Relaxed structures: amorphous In38Sn24Zn21Hf17 oxide

A learned potential made each cell by melting and quenching, and DFT then relaxed it at 0 K.

A cell of the glass, with its volume free (Hf7In14O61Sn9Zn8), relaxed in r2SCAN+rVV10:
99
Lattice="10.8477 0 0 0 10.8477 0 0 0 10.8477" pbc="T T T"
In 3.316 9.631 0.001
O 7.554 7.451 0.135
Sn 0.984 6.108 0.156
In 6.474 9.139 0.28
O 8.206 4.94 0.363
In 9.398 0.236 0.533
O 2.381 0.54 0.595
O 5.779 3.396 0.806
O 0.078 4.461 0.899
In 4.01 6.711 1.068
O 5.286 0.753 1.347
O 8.236 2.091 1.34
O 3.013 3.66 1.343
O 4.644 8.682 1.306
Zn 9.032 7.353 1.367
Zn 3.494 1.806 1.698
Hf 6.783 4.79 1.749
O 2.031 6.239 1.847
Zn 1.189 0.16 2.248
O 7.291 9.511 2.229
O 10.286 8.339 2.328
O 5.515 6.181 2.437
O 10.056 0.385 2.459
In 1.186 3.933 2.639
O 2.058 9.34 2.654
O 8.304 6.169 2.784
O 1.814 1.863 2.951
Sn 5.786 10.699 3.049
Hf 1.079 7.583 3.257
Sn 8.597 2.041 3.373
O 7.078 3.722 3.415
O 9.942 3.501 3.46
In 6.778 7.637 3.507
O 0.253 5.798 3.841
O 3.976 0.539 3.857
In 9.694 9.675 3.877
O 6.984 0.993 4.133
O 2.87 7.256 4.227
O 5.399 9.08 4.158
In 3.323 9.324 4.334
O 2.356 3.896 4.389
Sn 9.248 5.252 4.432
O 9.378 0.747 4.818
Sn 2.764 1.933 4.775
O 0.425 8.617 4.915
O 8.169 8.713 4.862
O 7.242 6.192 5.102
O 4.866 2.96 5.347
Sn 6.352 4.315 5.327
In 3.138 5.539 5.257
O 1.323 0.537 5.399
O 8.317 3.759 5.621
Zn 7.066 0.329 6.004
O 4.989 5.699 6.071
O 9.539 6.368 6.17
Zn 0.381 7.205 6.288
Sn 10.485 1.171 6.38
O 3.37 9.417 6.354
Hf 7.968 7.653 6.576
O 2.742 2.334 6.755
O 1.75 5.789 6.795
O 5.359 0.642 7.024
O 10.606 3.038 6.96
Zn 1.675 9.983 7.01
O 6.716 9.31 7.143
O 8.488 1.004 7.263
Hf 4.663 2.479 7.392
O 6.353 3.799 7.435
In 8.504 3.268 7.69
In 1.47 3.905 7.802
O 0.988 8.261 7.812
Hf 4.762 9.667 7.781
O 0.258 0.177 7.963
O 7.144 6.377 8.013
O 3.824 4.324 8.12
O 4.472 7.55 8.113
Sn 5.304 5.685 8.172
O 8.99 8.423 8.199
In 2.506 7.057 8.438
Zn 8.116 10.25 8.403
O 2.806 10.364 8.836
O 9.663 4.582 8.977
Zn 10.631 8.766 9.227
O 2.044 2.605 9.348
O 4.936 2.151 9.432
O 1.861 5.293 9.471
In 8.559 6.33 9.528
O 7.901 2.609 9.62
Hf 1.317 0.797 9.657
O 5.174 9.896 9.735
In 3.645 3.789 10.25
O 4.869 5.62 10.255
O 7.672 10.748 10.281
O 10.519 1.811 10.501
O 10.266 7.163 10.501
O 2.461 7.668 10.517
O 0.154 10.067 10.536
Hf 6.408 1.779 10.703
Sn 9.443 3.453 10.726

A cell of the glass, with its volume free (Hf6In14O59Sn9Zn8), relaxed in r2SCAN+rVV10:
96
Lattice="10.6127 0 0 0 10.6127 0 0 0 10.6127" pbc="T T T"
O 2.725 6.926 0.022
O 9.2 8.601 0.136
O 3.64 9.444 0.069
Sn 5.526 4.395 0.164
Sn 7.496 7.494 0.157
O 5.849 0.803 0.391
Hf 9.301 4.601 0.413
O 10.585 6.189 0.551
Zn 9.495 10.5 0.632
O 3.522 4.12 0.728
O 0.75 3.894 0.876
Sn 2.119 2.54 1.203
In 7.319 1.973 1.254
O 7.977 5.959 1.389
Sn 5.299 9.78 1.377
O 0.655 1.053 1.638
O 1.119 8.321 1.643
O 8.911 3.222 1.764
O 3.368 1.074 1.855
O 6.729 8.402 1.89
O 5.748 3.387 1.977
In 3.013 7.083 2.134
In 2.001 10.107 2.182
O 8.525 0.49 2.324
Zn 10.6 6.733 2.434
O 3.875 8.937 2.639
Zn 4.141 4.392 2.701
In 9.938 1.953 3
O 4.709 6.139 3.101
O 5.693 0.169 3.21
O 1.609 5.95 3.202
In 7.013 6.808 3.181
O 2.664 3.257 3.346
In 4.277 1.733 3.611
O 9.343 7.434 3.642
Zn 7.452 0.289 4.105
O 1.509 9.578 4.07
O 10.31 3.772 4.164
O 7.742 5.206 4.178
In 10.218 9.111 4.559
O 8.118 2.103 4.689
Sn 1.466 4.555 4.679
In 4.553 9.303 4.667
O 10.611 0.99 4.829
O 6.116 7.786 4.879
Zn 9.235 6.048 5.04
O 3.551 0.527 5.244
O 5.254 2.557 5.216
Zn 4.603 6.387 5.154
O 8.385 9.638 5.206
In 6.908 3.756 5.27
O 3.294 7.876 5.503
Zn 1.674 0.204 5.637
O 3.043 5.145 5.697
Sn 9.76 2.542 5.815
O 0.425 6.004 5.982
O 5.919 10.219 6.038
O 0.984 3.287 6.343
O 5.583 5.08 6.323
Sn 7.183 8.631 6.486
O 0.528 8.917 6.497
O 8.29 6.836 6.683
Sn 4.894 1.24 6.766
O 8.522 3.971 6.818
Hf 1.973 7.393 6.904
O 3.415 2.495 7.448
Hf 3.803 4.468 7.482
O 1.594 0.613 7.585
O 9.873 1.627 7.659
O 6.612 1.746 7.774
In 9.814 5.682 7.831
O 5.821 7.748 7.813
In 6.712 5.857 7.896
In 10.167 10.12 7.921
O 3.5 6.423 8.02
O 8.158 9.546 8.04
Hf 1.255 2.611 8.234
O 2.738 8.729 8.283
O 4.58 0.117 8.426
In 8.258 2.674 8.637
O 0.586 7.046 8.557
O 2.115 4.36 8.668
O 5.369 4.355 8.785
In 6.69 0.066 9.137
O 10.036 3.909 9.112
Hf 2.737 10.553 9.177
Hf 4.291 7.784 9.329
O 8.251 6.076 9.362
O 0.678 9.87 9.767
O 2.118 1.764 9.933
O 8.428 1.055 10.071
O 6.093 8.866 10.111
O 7.396 3.653 10.344
Sn 0.545 7.931 10.346
Zn 1.903 5.154 10.414
O 5.563 6.41 10.528

A cell of the glass, with its volume free (Hf6In14O59Sn9Zn8), relaxed in r2SCAN+rVV10:
96
Lattice="10.7641 0 0 0 10.7641 0 0 0 10.7641" pbc="T T T"
Zn 1.519 0.604 0.041
O 2.396 5.562 0.212
O 5.054 8.629 0.433
O 1.832 9.523 0.476
O 9.163 1.1 0.625
O 7.117 6.365 0.674
O 3.737 0.673 0.927
Hf 7.413 2.157 0.911
In 4.317 4.77 0.861
In 9.072 7.23 0.954
O 6.024 3.526 1.315
O 1.321 2.417 1.358
O 0.337 7.064 1.376
Zn 8.619 10.292 1.412
Sn 3.514 9.526 1.734
O 2.885 7.578 1.91
Zn 5.979 7.759 1.914
O 7.905 8.76 2.167
In 7.222 5.014 2.299
O 8.702 3.349 2.354
In 3.055 1.905 2.505
O 3.449 3.968 2.602
O 5.284 5.981 2.561
O 7.14 1.088 2.886
In 0.099 2.948 2.938
O 8.658 6.345 2.99
Sn 1.503 6.62 3.011
O 2.312 10.572 3.004
O 5.073 9.379 3.069
O 0.567 4.87 3.476
O 4.551 1.526 3.886
Zn 8.102 8.079 3.962
O 9.864 1.49 4.124
Sn 8.051 2.503 4.126
Sn 4.548 4.761 4.073
Hf 5.892 0.033 4.219
O 6.566 4.023 4.204
O 0.228 7.575 4.184
O 1.807 2.17 4.316
In 0.955 0.175 4.475
O 2.903 6.057 4.513
In 9.829 5.802 4.66
O 7.307 9.483 5.122
O 8.874 3.987 5.303
O 5.441 6.04 5.443
O 7.96 6.815 5.53
O 10.368 9.844 5.498
O 7.239 1.417 5.627
Sn 3.47 1.78 5.643
O 4.181 3.641 5.715
O 4.812 0.22 6.033
In 8.763 0.118 6.126
Hf 7.194 5.009 6.07
Sn 3.79 6.969 6.135
Zn 0.46 8.172 6.066
O 2.219 0.275 6.256
O 0.243 6.051 6.447
O 2.36 8.321 6.367
In 1.629 4.591 6.762
In 7.058 8.186 6.927
O 4.903 8.368 6.967
O 2.344 2.755 7.228
Zn 6.13 0.596 7.428
O 9.444 8.027 7.432
O 3.259 5.621 7.521
O 6.267 4.591 7.742
O 8.481 5.33 7.706
Hf 3.202 9.591 7.822
In 1.091 1.164 7.862
O 7.653 10.037 7.891
O 9.727 0.792 7.956
In 4.383 3.978 8.232
O 5.266 2.091 8.271
O 1.003 9.797 8.258
Sn 10.138 6.169 8.373
O 0.66 4.634 8.672
Hf 9.874 9.439 8.715
O 5.017 10.197 8.815
O 6.725 7.433 8.903
O 2.79 0.531 9.057
O 3.1 8.054 9.172
Zn 9.367 2.072 9.541
Sn 7.286 5.326 9.487
Zn 4.806 7.276 9.517
O 0.204 7.688 9.469
O 0.542 1.979 9.723
Sn 4.508 1.19 9.884
O 5.184 5.393 9.854
In 6.657 9.433 9.924
O 7.927 3.3 10.042
O 9.194 5.826 10.124
O 3.6 3.123 10.164
In 1.531 3.737 10.361
O 8.767 9.126 10.426
O 6.383 0.716 10.717
Hf 1.778 7.545 10.683

A cell of the glass, with its volume free (Hf7In16O64Sn9Zn8), relaxed in r2SCAN+rVV10:
104
Lattice="11.01 0 0 0 11.01 0 0 0 11.01" pbc="T T T"
O 9.084 5.361 0.002
O 1.05 8.612 0.076
In 4.876 3.117 0.347
O 6.302 4.797 0.345
Zn 7.987 8.861 0.303
O 0.616 3.163 0.352
O 0.74 5.884 0.442
O 6.347 9.775 0.447
O 6.199 1.659 0.83
O 8.978 2.538 0.92
O 3.592 9.958 1.011
Hf 2.018 4.265 1.131
O 3.037 2.107 1.2
In 10.923 1.466 1.303
Sn 10.113 6.752 1.252
O 3.039 7.162 1.28
O 9.759 10.531 1.291
O 4.03 4.514 1.61
In 7.983 4.414 1.652
Hf 5.045 6.256 1.758
Sn 2.058 8.907 1.859
O 8.619 8.123 2.074
In 7.877 1.294 2.151
Zn 5.235 10.217 2.224
O 0.22 7.927 2.474
O 9.648 5.352 2.667
O 6.891 5.992 2.66
O 5.625 8.259 2.714
O 1.052 10.466 2.751
Zn 3.203 1.244 2.994
O 1.514 4.735 2.992
O 10.769 2.509 3.127
O 7.31 3.099 3.147
Hf 10.092 9.527 3.084
O 6.314 0.485 3.345
O 9.05 0.333 3.689
O 4.391 6.036 3.728
Sn 7.326 7.638 3.771
O 2.5 8.339 3.77
O 3.751 10.532 3.764
Hf 10.742 4.377 4.09
O 4.025 2.61 4.19
In 2.416 6.272 4.178
Sn 5.971 2.42 4.412
Zn 4.544 8.712 4.354
O 8.872 8.69 4.56
In 10.774 1.264 4.763
O 1.914 1.037 4.894
Hf 2.083 10.023 4.943
O 0.581 6.012 5.025
O 11.003 10.09 4.986
In 7.552 10.731 5.09
O 6.3 9.068 5.186
O 0.783 3.201 5.511
O 9.511 4.29 5.72
In 5.029 5.731 5.734
O 7.01 6.659 5.67
O 6.182 3.991 5.775
O 3.882 7.502 5.821
O 6.827 1.468 5.896
Hf 2.757 2.669 5.891
O 3.211 4.66 6.167
Zn 7.921 5.036 6.293
O 9.835 1.374 6.568
O 1.29 8.352 6.551
In 10.235 9.156 6.676
O 3.098 10.179 6.686
O 4.297 1.973 7.023
In 0.416 6.356 7.002
O 8.268 10.031 7.025
In 6.879 8.333 7.163
O 9.574 7.316 7.303
In 10.71 3.216 7.372
Sn 3.177 8.276 7.484
In 6.19 2.855 7.596
Zn 4.268 0.2 7.81
O 1.93 3.086 7.85
O 4.764 5.953 7.953
O 5.141 9.105 8.097
Sn 9.057 0.609 8.262
O 7.425 4.663 8.275
O 2.104 6.406 8.296
Hf 3.177 4.551 8.354
O 10.688 10.265 8.437
O 7.16 1.334 8.531
O 10.635 5.03 8.478
O 9.855 2.296 9.038
O 7.237 7.316 9.016
In 9.082 6.323 9.095
O 4.901 3.662 9.258
O 2.928 8.519 9.438
Sn 6.055 5.679 9.481
O 4.434 0.262 9.746
O 8.585 10.592 9.991
In 6.569 0.468 10.247
O 2.831 5 10.314
In 4.748 9.043 10.289
Zn 9.985 3.618 10.419
Sn 2.112 6.939 10.412
Sn 10.608 9.896 10.428
O 9.606 7.986 10.572
O 0.916 0.358 10.846
O 5.164 7.018 10.788
Zn 2.84 0.526 10.95

A cell of the glass, with its volume free (Hf6In14O61Sn10Zn8), relaxed in r2SCAN+rVV10:
99
Lattice="10.7817 0 0 0 10.7817 0 0 0 10.7817" pbc="T T T"
O 5.488 9.346 0.094
O 9.872 1.424 0.252
O 6.934 6.636 0.348
In 3.802 10.641 0.351
In 6.936 10.705 0.715
O 2.763 8.981 0.857
O 4.518 6.713 0.988
O 1.508 6.753 0.969
O 0.091 9.018 1.011
O 2.017 1.045 1.095
O 6.194 4.281 1.341
Zn 0.309 0.131 1.412
O 9.23 6.784 1.437
Hf 7.994 5.125 1.621
O 3.511 3.124 1.865
In 6.141 7.769 1.941
O 7.178 1.463 2.05
Zn 9.037 1.955 1.969
Sn 3.098 7.385 2.166
In 5.536 2.63 2.37
Sn 0.016 7.498 2.415
O 4.431 0.702 2.553
O 9.122 3.792 2.559
O 6.902 9.599 2.589
O 9.842 0.403 2.892
Sn 2.721 1.783 3.166
O 4.527 8.383 3.213
O 0.857 2.553 3.292
O 7.035 6.287 3.32
O 0.533 5.786 3.36
O 1.669 8.174 3.434
O 3.539 5.843 3.463
O 9.447 8.087 3.819
O 1.867 0.051 3.894
In 8.473 9.951 3.872
In 5.235 10.156 3.949
Sn 10.534 4.069 4.002
O 6.078 3.431 4.291
In 5.165 5.315 4.616
In 0.176 1.037 4.691
Zn 2.095 5.904 4.748
O 3.466 2.543 4.889
Sn 8.214 6.901 5.014
O 9.416 2.552 5.074
O 9.155 5.118 5.084
Sn 2.232 9.202 5.103
O 7.153 8.619 5.248
O 6.478 0.4 5.315
Zn 7.738 3.743 5.327
O 1.052 4.398 5.57
O 9.511 10.586 5.557
Zn 5.304 2.119 5.718
O 3.953 10.006 5.696
O 6.771 5.715 6.032
O 2.379 7.416 6.001
O 3.765 5.053 6.235
O 1.314 1.735 6.386
O 9.63 7.289 6.503
O 1.061 9.836 6.611
In 8.627 1.371 6.691
Hf 2.578 3.317 6.796
Sn 6.517 9.701 6.823
Zn 9.975 9.11 6.908
O 7.014 2.607 6.978
In 10.558 5.483 6.952
O 4.34 2.575 7.424
In 3.697 6.733 7.51
O 5.122 8.45 7.614
Zn 3.855 10.02 7.732
O 8.267 10.117 7.686
O 5.516 0.19 8.024
O 9.154 4.349 7.963
O 1.525 4.88 8.039
Sn 1.139 0.579 8.053
In 7.211 5.256 8.084
O 10.029 1.536 8.275
O 7.722 7.254 8.639
Sn 5.787 2.047 8.769
O 2.06 2.201 8.825
O 5.234 6.219 8.877
O 0.093 9.848 9.044
O 2.514 7.242 9.198
O 2.605 10.201 9.161
O 6.211 3.908 9.353
Zn 5.954 8.026 9.44
In 9.085 0.029 9.568
O 10.704 7.025 9.634
In 9.723 3.19 9.723
O 7.343 1.257 9.847
Hf 1.466 5.595 9.961
Hf 1.377 8.627 10.181
O 3.272 4.582 10.296
Sn 8.803 7.281 10.299
O 4.447 1.738 10.372
O 8.723 4.795 10.588
Hf 5.151 5.205 10.614
O 0.784 3.814 10.662
O 8.292 9.229 10.676
Hf 2.538 2.71 10.751

A cell of the glass, with its volume free (Hf7In14O61Sn9Zn8), relaxed in r2SCAN+rVV10:
99
Lattice="10.8156 0 0 0 10.8156 0 0 0 10.8156" pbc="T T T"
O 1.083 1.03 0.119
O 9.635 2.605 0.123
O 10.766 9.515 0.063
O 6.257 4.987 0.351
O 1.043 4.815 0.508
O 8.763 4.871 0.624
O 7.974 7.676 0.608
O 3.833 2.799 0.731
Sn 1.79 10.018 0.66
O 8.448 10.747 0.875
O 7.19 2.393 1.062
Zn 4.413 7.623 1.247
O 2.458 8.137 1.224
Zn 9.285 8.887 1.18
O 5.069 0.494 1.459
In 4.609 4.756 1.634
Sn 7.505 6.107 1.755
Sn 6.998 0.561 2.025
In 9.035 2.923 2.148
O 5.62 6.551 2.312
Zn 1.247 4.76 2.427
O 2.085 10.734 2.511
In 3.551 1.736 2.617
O 3.041 5.626 2.876
O 9.806 9.175 2.981
O 10.309 1.447 3.214
O 7.936 4.58 3.15
O 2.177 3.133 3.323
O 4.987 3.413 3.29
O 10.402 4.003 3.292
O 8.567 6.994 3.265
O 0.51 6.416 3.48
O 6.984 9.928 3.529
O 7.342 1.773 3.66
O 4.013 8.199 3.948
Zn 3.18 9.897 3.888
Hf 0.158 10.502 3.88
Sn 2.25 7.161 4.025
O 4.246 0.645 4.341
Hf 9.625 5.625 4.412
Hf 8.396 8.631 4.487
In 6.794 3.61 4.567
In 3.613 4.328 4.588
Hf 0.554 2.719 4.67
O 1.53 8.936 4.81
O 1.464 0.88 4.9
In 6.284 0.607 5.04
O 6.837 7.347 5.326
O 9.578 10.13 5.318
O 2.851 6.025 5.593
O 0.197 4.568 5.691
O 9.471 7.257 5.731
In 5.122 8.364 5.781
O 5.418 4.51 5.875
O 8.174 4.776 5.888
O 2.493 3.155 6.048
O 10.094 2.085 6.056
In 3.049 0.922 6.262
O 6.65 9.95 6.439
O 7.354 2.021 6.544
O 3.716 9.493 6.814
O 4.964 1.403 6.855
Sn 6.765 5.968 6.876
Zn 8.938 3.215 7.044
Hf 1.714 4.929 7.009
In 10.118 0.277 7.139
In 1.682 8.79 7.124
O 0.921 6.761 7.181
O 1.581 0.081 7.448
O 5.229 7.183 7.566
In 4.885 3.328 7.658
Sn 9.898 7.287 7.782
Sn 6.759 0.616 7.922
O 10.509 9.127 7.876
O 3.449 4.771 8.21
O 7.966 7.043 8.189
O 6.244 4.761 8.514
O 8.511 0.197 8.732
O 10.613 1.563 8.709
O 0.942 4.116 8.748
O 8.785 4.042 8.783
In 4.279 8.992 8.877
Zn 1.666 1.187 9.029
O 3.39 2.129 9.008
O 2.433 8.065 9.018
Zn 4.713 6.036 9.207
O 6.111 2.226 9.33
O 5.669 10.504 9.306
O 10.491 6.515 9.639
Zn 7.096 7.649 9.778
In 2.613 3.838 10.071
Sn 10.264 4.487 10.082
Hf 7.344 3.651 10.216
Hf 9.892 0.667 10.328
O 5.248 7.753 10.268
O 3.301 10.436 10.256
Sn 4.634 1.162 10.367
In 1.637 6.869 10.498
O 3.498 5.666 10.784
